Relaxed crystal structures

BeTa2SiO8 (I-4m2), relaxed in HSE06:
{"group": "I-4m2", "cell": {"a": 6.333, "c": 5.85}, "sites": [["Ta", "2a", 0, 0, 0], ["Ta", "2c", 0, 0.5, 0.25], ["Si", "2b", 0, 0, 0.5], ["Be", "2d", 0, 0.5, 0.75], ["O", "8i", 0, 0.1851, 0.3141], ["O", "8i", 0, 0.3141, 0.9431]]}
